Relaxed structures from a DFT study of interstitial H near the interface of Hf0.5Zr0.5O2/SiO2 on Si(001)

They can include metastable forms and reference structures, such as a clean host or a free molecule. Learned potentials proposed many of the starting structures, and made any amorphous part.

A periodic cell (H9Hf34O260Si244Zr32, charge -1), relaxed in HSE06:
579
Lattice="10.8885 10.8885 0 -10.8885 10.8885 0 1.0861 -0.355 38.0228" pbc="T T T"
O -2.54 8.093 0.24
O -8.007 13.595 0.167
O 2.89 13.593 0.201
O -2.478 19.065 0.248
Si 2.019 7.04 0.343
Si -1.407 9.257 0.278
Si -6.847 14.738 0.278
Si 4.076 14.708 0.305
Si -1.316 20.201 0.319
Si 1.61 1.721 0.415
Si 4.145 9.361 0.422
Si 2.088 17.917 0.389
Si -3.664 6.956 0.504
Si -6.734 9.398 0.458
Si 1.66 12.558 0.461
Si -3.563 17.878 0.476
Si -1.673 3.572 0.627
Si -3.349 12.687 0.607
Si 7.558 12.673 0.587
Si -1.646 14.428 0.668
Si 0.275 8.139 1.547
Si -8.029 10.948 1.635
Si 0.317 19.013 1.568
Si 3.043 5.459 1.707
Si 5.697 8.165 1.716
Si -2.382 10.892 1.734
Si 2.891 10.905 1.658
Si 5.719 13.644 1.677
Si -5.191 13.684 1.664
Si 3.082 16.322 1.744
Si -2.551 5.375 1.813
Si -5.217 8.182 1.77
Si 8.535 10.913 1.753
Si -2.506 16.273 1.81
Si 0.134 2.759 1.868
Si 0.16 13.604 1.89
Si -1.07 6.787 3.001
Si -9.306 9.523 3.017
Si 1.563 9.509 3.013
Si 7.076 9.552 3.045
Si 4.323 12.244 3.003
Si -6.584 12.274 2.986
Si -1.04 17.673 3.017
Si 1.593 4.156 3.074
Si -6.505 6.787 3.15
Si 4.385 6.789 3.105
Si -3.822 9.56 3.069
Si 1.607 15.022 3.087
Si -1.062 1.3 3.223
Si -3.927 4.093 3.174
Si -1.072 12.154 3.216
Si -3.922 15.004 3.155
Si 0.243 5.482 4.447
Si -7.933 8.18 4.407
Si -2.448 8.153 4.384
Si 2.956 8.171 4.386
Si -5.23 10.913 4.392
Si 5.678 10.892 4.398
Si -7.928 13.627 4.387
Si -2.507 13.591 4.438
Si 2.974 13.608 4.396
Si -2.441 19.042 4.376
Si -2.503 2.705 4.461
Si -10.59 10.825 4.507
Si 0.293 10.812 4.513
Si -5.212 16.352 4.534
Si 0.261 16.358 4.457
Si -5.206 5.452 4.554
Si -1.121 4.089 5.789
Si 4.287 4.078 5.807
Si -3.795 6.825 5.818
Si 1.606 6.833 5.784
Si -6.566 9.539 5.775
Si -1.119 9.481 5.812
Si 4.32 9.528 5.768
Si -3.875 12.248 5.785
Si 1.64 12.244 5.798
Si 7.02 12.238 5.793
Si -9.247 12.254 5.797
Si -1.123 14.968 5.78
Si 4.289 14.956 5.818
Si -3.798 17.717 5.806
Si 1.607 17.722 5.795
Si -1.117 20.378 5.803
Si 0.246 2.72 7.142
Si 2.942 5.462 7.144
Si -5.192 8.183 7.148
Si 5.695 8.18 7.145
Si -2.495 10.878 7.119
Si 8.399 10.875 7.126
Si -5.221 13.612 7.145
Si 0.245 13.604 7.139
Si 2.946 16.349 7.149
Si -2.462 5.441 7.181
Si 0.243 8.144 7.175
Si -7.905 10.9 7.171
Si 2.985 10.892 7.169
Si 5.672 13.603 7.152
Si -2.466 16.328 7.168
Si 0.239 19.036 7.173
Si -1.141 1.355 8.485
Si -3.858 4.072 8.508
Si 1.591 4.107 8.499
Si -6.562 6.803 8.5
Si 4.325 6.802 8.498
Si -9.288 9.522 8.505
Si -3.829 9.541 8.511
Si 1.602 9.519 8.507
Si 7.057 9.538 8.51
Si -1.143 12.241 8.482
Si -6.545 12.263 8.532
Si 4.343 12.257 8.534
Si -3.86 14.964 8.503
Si 1.589 14.993 8.498
Si -1.117 17.687 8.542
Si -1.111 6.798 8.55
Si 2.98 2.776 9.849
Si 0.196 10.859 9.836
Si 11.086 10.86 9.838
Si 2.98 13.663 9.846
Si -5.212 5.437 9.871
Si 0.239 5.431 9.898
Si 5.675 5.437 9.869
Si -7.909 8.174 9.865
Si -2.492 8.17 9.888
Si 2.98 8.171 9.867
Si 8.393 8.168 9.886
Si -5.166 10.906 9.877
Si 5.722 10.903 9.879
Si -2.513 13.588 9.86
Si 8.377 13.587 9.865
Si 0.236 16.321 9.891
Si 1.586 1.372 11.084
Si 1.586 12.26 11.082
Si -1.178 4.077 11.208
Si -3.874 6.809 11.228
Si 1.612 6.813 11.227
Si 7.011 6.809 11.226
Si -6.508 9.53 11.204
Si 4.38 9.527 11.206
Si -1.179 14.966 11.202
Si 1.61 17.702 11.222
Si 4.341 4.099 11.281
Si -1.156 9.531 11.274
Si 9.731 9.531 11.271
Si -3.836 12.241 11.295
Si 7.052 12.24 11.297
Si 4.341 14.987 11.279
Si 0.195 2.645 12.445
Si -7.897 10.967 12.412
Si 2.99 10.966 12.41
Si 0.195 13.535 12.44
Si -2.529 5.453 12.585
Si 2.989 5.51 12.617
Si -5.184 8.176 12.637
Si 0.244 8.163 12.587
Si 5.703 8.173 12.64
Si -2.529 16.344 12.579
Si 2.988 16.4 12.612
Si 0.244 19.053 12.583
Si -2.534 10.843 12.704
Si 8.354 10.841 12.705
Si -5.188 13.612 12.667
Si 5.7 13.612 12.668
Si 1.551 4.038 13.716
Si 1.551 14.927 13.711
Si -9.2 9.598 13.75
Si 1.689 9.598 13.751
Si -1.139 6.809 13.938
Si -6.589 12.2 13.939
Si -1.084 12.207 13.935
Si 4.299 12.198 13.936
Si 9.802 12.205 13.939
Si -1.139 17.699 13.933
Si -3.858 15.009 14.032
Si 7.029 15.007 14.04
Si -6.618 6.924 14.053
Si 4.272 6.921 14.059
Si -3.864 9.473 14.155
Si 7.024 9.472 14.155
Si 2.638 2.515 15.078
Si 0.061 5.171 15.075
Si 2.639 13.404 15.073
Si 0.064 16.063 15.07
Si 0.579 0.177 15.168
Si -2.15 2.958 15.206
Si -7.591 8.778 15.229
Si 3.298 8.777 15.231
Si -5.768 10.399 15.237
Si 5.12 10.399 15.237
Si 0.579 11.067 15.167
Si -2.148 13.852 15.196
Si -5.023 5.77 15.324
Si 5.87 5.765 15.325
Si -2.629 7.842 15.472
Si 8.26 7.84 15.469
O 1.582 1.387 15.6
O 1.581 12.278 15.598
O -1.031 4.074 15.672
O -1.029 14.967 15.666
O -3.807 6.761 15.773
O 7.083 6.758 15.772
H 0.847 5.795 16.161
H 0.849 16.687 16.156
O 3.048 3.324 16.423
O 3.05 14.212 16.418
O -2.708 13.091 16.527
O 8.186 13.081 16.54
O 0.339 10.252 16.569
H -5.484 10.823 16.637
H 5.404 10.826 16.636
O 0.339 21.138 16.569
O 5.129 5.406 16.729
O 2.517 8.667 16.7
O 5.115 16.316 16.727
O 2.519 19.556 16.699
O -1.957 18.995 16.949
O -1.959 8.109 16.953
Si 1.309 9.374 17.549
Si 1.309 20.26 17.549
O -4.409 14.449 17.907
O 6.485 14.474 17.877
Si 2.584 3.392 17.972
O -0.842 5.94 17.996
Si -3.024 13.622 18.024
Si 7.858 13.631 18.028
Si 2.585 14.28 17.966
O -0.842 16.823 17.993
O 1.068 4.004 18.092
Si 5.317 4.657 18.14
O 1.07 14.891 18.087
Si 5.312 15.554 18.131
Si -1.086 7.528 18.205
O 0.355 8.261 18.226
Si -1.086 18.412 18.201
O 0.356 19.143 18.222
O -1.667 3.506 18.502
O -1.663 14.389 18.498
O 3.828 4.215 18.636
O -8.241 12.803 18.593
O 2.652 12.804 18.589
O 3.828 15.103 18.631
Si -0.387 4.521 18.657
O -8.911 10.274 18.711
O 1.981 10.277 18.708
Si -0.385 15.407 18.654
O -3.425 12.414 18.988
O 7.426 12.45 19.015
O -4.964 5.585 19.311
O 5.937 5.584 19.309
O -1.862 7.777 19.631
Si -8.833 11.66 19.553
Si 2.058 11.663 19.551
O -1.867 18.657 19.625
O 0.547 1.257 19.92
O 0.548 12.15 19.911
O -4.253 10.114 19.996
O 6.622 10.125 20.003
O -0.18 4.766 20.227
O -0.174 15.651 20.225
Si -3.374 11.463 20.283
Si 7.501 11.473 20.291
O 9.096 11.17 20.448
O -1.782 11.166 20.476
Si -4.536 5.23 20.836
Si -4.52 16.121 20.835
O -7.966 11.504 20.897
O 2.922 11.509 20.897
Si -0.531 1.042 21.079
O -3.089 4.587 21.108
Si -0.516 11.938 21.084
O -3.076 15.473 21.112
Si -1.7 8.026 21.233
Si -1.691 18.91 21.225
Hf -4.916 8.838 21.331
Hf 5.983 8.84 21.341
O -4.552 6.707 21.519
O 6.355 6.709 21.518
O -5.622 15.095 21.469
O 5.261 15.086 21.475
O -0.53 8.984 21.611
O -0.507 19.858 21.579
O 3.239 5.801 21.703
O -3.836 12.131 21.666
O 7.062 12.122 21.691
O 3.243 16.679 21.716
Zr -1.188 4.495 21.843
Zr -1.173 15.39 21.848
O -0.881 2.434 21.902
O -6.761 8.269 21.928
O 4.132 8.274 21.89
O -0.868 13.329 21.908
O -3.047 8.606 22.034
O 7.86 8.608 22.037
O -1.58 6.622 22.084
O -1.57 17.51 22.085
O 2.847 3.187 22.203
Si 3.877 4.412 22.233
O 1.542 7.734 22.183
O 2.84 14.067 22.21
Si 3.873 15.288 22.246
O 1.538 18.6 22.197
Si 3.009 7.232 22.403
O 0.137 11.203 22.373
O 10.979 11.182 22.375
Si 3.005 18.104 22.423
O -5.491 10.298 22.611
O 5.421 10.285 22.64
Hf -7.764 11.962 22.816
Hf 3.121 11.969 22.816
O 0.372 4.826 23.169
Zr 0.679 9.263 23.156
O 0.382 15.705 23.194
Zr 0.67 20.136 23.155
O -8.331 9.995 23.303
O 2.577 10 23.311
Zr -3.323 6.672 23.361
Zr -3.311 17.565 23.364
Hf -4.324 11.779 23.565
Hf 6.569 11.774 23.593
O 4.872 12.845 23.611
O -6.013 12.857 23.604
O 1.555 1.853 23.727
O 1.573 12.747 23.772
O 3.824 4.645 23.883
O -4.441 5.055 23.864
O 3.825 15.515 23.9
O -4.435 15.949 23.854
Hf -0.48 1.572 23.977
O -2.054 4.909 23.962
Hf -0.468 12.478 23.986
O -2.497 12.907 24.029
O 8.389 12.905 24.039
O -2.047 15.798 23.969
O 3.336 7.256 24.073
O -5.029 7.648 24.088
O 5.867 7.654 24.081
O 3.329 18.123 24.091
Hf 1.826 3.861 24.198
Zr -6.472 9.235 24.165
Zr 4.419 9.241 24.185
Hf 1.831 14.749 24.243
O 0.559 7.864 24.705
O 0.564 18.737 24.714
Zr -0.484 6.056 24.774
O -2.184 7.484 24.816
O -0.281 10.675 24.782
O 10.602 10.658 24.789
Zr -0.481 16.933 24.802
O -2.174 18.362 24.834
O -4.677 10.197 24.928
Hf 5.023 5.964 25.025
O 6.208 10.199 24.977
Hf 5.021 16.848 25.039
O -7.204 11.246 25.089
O 3.683 11.252 25.119
Zr -3.402 14.542 25.064
Zr 7.486 14.543 25.076
O 0.089 3.098 25.284
O 0.094 13.992 25.318
O 1.366 5.512 25.479
O 1.371 16.396 25.514
O -4.331 12.607 25.562
O 6.554 12.618 25.573
Zr -6.372 13.116 25.765
Zr 4.52 13.116 25.778
O 2.685 3.026 25.899
O 2.69 13.934 25.965
O -5.328 14.943 25.959
O 5.567 14.948 25.974
Hf 2.124 7.353 26.06
O -7.213 8.803 26.07
O 3.682 8.805 26.085
Hf 2.131 18.233 26.075
O -4.202 6.302 26.364
O 6.686 6.291 26.36
O 3.73 6.078 26.538
O -1.129 6.027 26.645
O -2.294 9.797 26.56
O 8.596 9.779 26.59
O 3.747 16.967 26.571
O -1.119 16.905 26.675
Hf -2.606 7.623 26.825
Hf 8.28 7.601 26.844
Hf -0.383 10.48 26.837
Hf 10.504 10.467 26.839
Zr -4.085 10.677 26.801
O 1.434 0.797 26.888
O 1.246 9.161 26.916
Zr 6.789 10.642 26.859
O 1.436 11.707 26.91
O 1.235 20.025 26.929
O -2.918 3.785 26.971
Zr -7.896 10.496 26.96
Zr 2.985 10.501 26.976
O -2.925 14.664 26.958
O -0.976 12.397 27.119
O 9.911 12.384 27.112
Hf 0.9 2.735 27.189
Hf 0.903 13.638 27.243
O -6.208 11.789 27.372
O 4.692 11.805 27.397
O -4.383 8.837 27.606
O 6.546 8.786 27.651
Zr -4.404 4.964 27.946
Zr -4.422 15.822 27.938
O 1.86 6.904 28.085
O -0.955 7.962 28.067
O 1.886 17.791 28.118
O -0.958 18.815 28.121
O -0.511 3.955 28.248
O -3.655 12.063 28.231
O 7.263 12.068 28.225
O 2.248 3.738 28.323
O -0.538 14.844 28.304
O 2.224 14.685 28.412
Zr 3.311 5.479 28.524
Hf -2.05 13.416 28.468
Hf 8.869 13.432 28.465
O -6 14.553 28.479
O 4.9 14.581 28.494
O -2.893 6.228 28.598
Zr 3.342 16.384 28.571
O -2.908 17.095 28.609
Hf -0.961 5.895 28.809
Hf -0.975 16.781 28.849
O -5.692 6.433 28.908
O 5.173 6.388 28.891
O -8.15 9.728 28.929
O 10.585 10.336 28.928
O -0.307 10.374 28.904
O 2.713 9.761 28.952
Zr 0.775 8.553 29.051
Zr 0.795 19.412 29.057
Zr -5.332 12.784 29.267
Zr 5.602 12.823 29.258
O 0.857 1.869 29.395
Hf -5.124 8.373 29.444
O 0.905 12.783 29.422
Hf 5.813 8.276 29.491
O -3.619 14.405 29.476
O 7.276 14.375 29.477
O 5.44 10.45 29.658
O -5.52 10.498 29.685
O -7.211 12.402 29.929
O 3.747 12.418 29.965
O 0.11 6.976 30.169
O 0.15 17.841 30.215
Hf 2.281 2.99 30.255
O 2.716 5.101 30.347
O -1.662 12.779 30.33
O 9.218 12.765 30.344
Hf 2.338 13.86 30.306
O -3.539 8.318 30.475
O 2.933 15.995 30.46
O 7.353 8.112 30.587
Hf -7.321 10.389 30.574
Hf 3.657 10.374 30.554
Zr 10.852 11.385 30.647
Zr -0.034 11.404 30.653
O -1.397 4.659 30.794
O -6.49 8.504 30.934
O 4.404 8.472 30.896
O -1.393 15.574 30.941
O 0.774 9.404 30.95
O 0.897 20.258 30.958
O -5.087 13.389 31.306
O 5.831 13.429 31.328
Zr 7.902 14.132 31.499
Zr -3.042 14.2 31.495
O 1.919 0.844 31.671
O 0.969 3.664 31.683
O 1.928 11.813 31.685
O 1.049 14.645 31.721
Si -0.353 4.515 32.015
Si -3.221 8.479 32.048
O 3.44 3.387 32.065
Si 7.696 8.355 32.145
Si -0.311 15.427 32.125
O -3.799 4.955 32.185
Hf 0.204 7.905 32.235
O 3.488 14.275 32.178
O 2.212 7.345 32.339
O -1.801 7.867 32.327
O 9.829 10.955 32.33
O -3.919 15.771 32.31
Hf 0.295 18.797 32.268
O -1.04 11.036 32.358
O 2.425 18.132 32.358
O -1.684 18.805 32.388
Zr 2.501 5.283 32.48
O 4.346 6.011 32.547
O 7.408 9.912 32.475
O -3.462 10.016 32.475
O 3.217 9.857 32.636
Si -6.131 13.521 32.559
Si 4.821 13.495 32.608
Zr 2.532 16.109 32.561
O 0.241 5.845 32.666
O 7.78 12.569 32.71
O -3.077 12.673 32.733
O 0.362 16.756 32.742
O -4.436 7.637 32.837
O -7.672 9.852 32.758
Hf 4.019 7.873 32.947
O -6.673 12.031 32.942
O 6.545 7.509 33.012
Hf -6.767 7.987 32.993
Si 8.377 11.109 33.014
Si -2.489 11.207 33.031
Si 2.759 11.351 33.028
O 4.267 12.01 32.956
O 4.743 16.841 32.991
O -1.148 3.6 33.149
Si -8.166 11.368 33.058
Si -4.508 5.972 33.18
O -0.99 14.516 33.302
Si 6.658 5.899 33.526
O -5.534 14.192 33.912
O 0.227 8.781 34.024
O 5.445 14.184 33.951
O 0.491 19.702 34.043
O 1.918 0.788 34.392
O 2.015 11.561 34.415
O -2.853 16.705 34.382
O 2.374 5.209 34.471
H 5.628 5.721 34.535
O 2.506 16.176 34.525
O -3.704 5.895 34.599
O 8.311 10.953 34.645
O -2.569 11.072 34.658
Si -0.9 3.452 34.8
O 3.457 7.581 34.855
Si -0.726 14.325 34.928
O 3.675 18.525 34.903
O 0.614 2.882 35.169
O 0.74 13.639 35.238
O 8.812 13.401 35.348
O 3.484 2.521 35.447
O -1.266 4.915 35.37
O -1.623 7.476 35.376
O -2.018 13.509 35.446
Si -5.787 13.705 35.448
Si 1.952 1.955 35.527
Si 2.449 6.462 35.477
Si -0.135 8.17 35.453
O 3.553 13.339 35.463
Si 5.161 13.642 35.475
O -1.254 18.408 35.492
Si 0.164 19.186 35.524
Si -2.401 6.075 35.566
O 6.253 12.43 35.616
O -4.629 12.549 35.615
Si 2.052 12.704 35.567
O -0.778 15.789 35.607
Si -1.916 16.959 35.635
Si 2.677 17.409 35.551
Si 7.863 12.123 35.657
Si -3.016 12.239 35.677
O 0.964 7.042 35.795
O 1.281 18.112 35.945
O -0.083 9.236 36.715
O 5.484 14.643 36.726
O -5.475 14.715 36.701
O 0.107 20.25 36.782
O 1.873 1.269 37
O 2.867 5.912 36.963
O 1.978 12.011 37.032
O 3.076 16.765 36.995
O -2.784 16.903 37.016
O -3.012 5.998 37.074
H 5.859 9.601 37.237
O -2.704 11.731 37.172
O 8.212 11.678 37.163
H -0.108 3.645 37.321
H -4.994 9.612 37.273
H -0.032 14.449 37.371
O -6.736 7.916 38.018
O 4.137 7.886 37.976
